Relaxed point defects in HgBaPd2Pt6Si8 (P1)

Each is one defect in a periodic cell, named by the atoms that it adds and removes. Nearby atoms may have rearranged, and its site needn't be the most stable one. Unless it was free, the lattice is the bulk crystal's, which may come from another functional.

One interstitial He atom (Ba3HeHg3Pd6Pt18Si24), relaxed in PBEsol with the lattice free:
55
Lattice="-3.3642 -2.9654 -8.0564 -3.8013 -3.3295 8.0518 -8.0245 9.6078 -8.0521" pbc="T T T"
Pt -9.748 4.479 -13.472
Si -12.06 4.825 -12.651
Pt -10.558 5.464 -10.886
Si -7.046 0.705 -10.576
Si -12.468 4.455 -9.703
Pd -8.094 5.81 -9.385
Pd -6.283 2.16 -8.808
Si -4.902 0.123 -8.628
Si -10.436 6.346 -8.617
Hg -9.011 3.208 -8.436
Si -7.369 0.288 -7.659
Pt -6.004 -1.793 -7.51
Pt -11.519 4.472 -7.477
Pt -9.704 0.802 -6.879
Pt -8.872 7.067 -6.916
Si -11.683 2.207 -6.586
Si -5.291 2.198 -6.593
Si -5.201 -0.36 -5.7
Si -10.743 5.937 -5.7
Pt -7.192 1.122 -5.383
Ba -8.481 -1.88 -5.224
Ba -7.656 4.4 -5.248
Pt -5.276 -2.669 -4.799
Pt -10.812 3.592 -4.819
Pt -4.48 3.614 -4.792
Si -3.216 1.457 -4.566
Si -9.533 1.453 -4.543
Si -12.063 1.817 -3.658
Si -5.712 1.829 -3.621
Pt -10.823 -0.288 -3.384
Pt -4.497 -0.292 -3.391
Pt -9.928 6.007 -3.396
Ba -1.292 -1.087 -2.961
Pt -7.999 2.174 -2.796
Si -4.493 -2.642 -2.532
Si -9.981 3.633 -2.53
Si -9.897 1.113 -1.667
Si -3.65 1.151 -1.638
Pd -6.405 -3.699 -1.376
Pd -5.568 2.624 -1.347
Pd -9.289 5.12 -0.756
Pd -3.861 -1.177 -0.695
Si -7.874 3.107 -0.574
Hg -6.487 -0.082 -0.368
Hg -7.146 -6.239 0.037
Si -4.88 -3.143 0.41
Si -10.341 3.222 0.374
Pt -8.94 1.166 0.544
Pt -7.168 -2.581 1.177
Si -2.779 -1.112 1.472
Si -8.226 2.632 2.365
He -6.038 -5.266 2.64
Pt -4.699 -2.212 2.618
Si -3.183 -1.469 4.39
Pt -5.491 -1.111 5.246
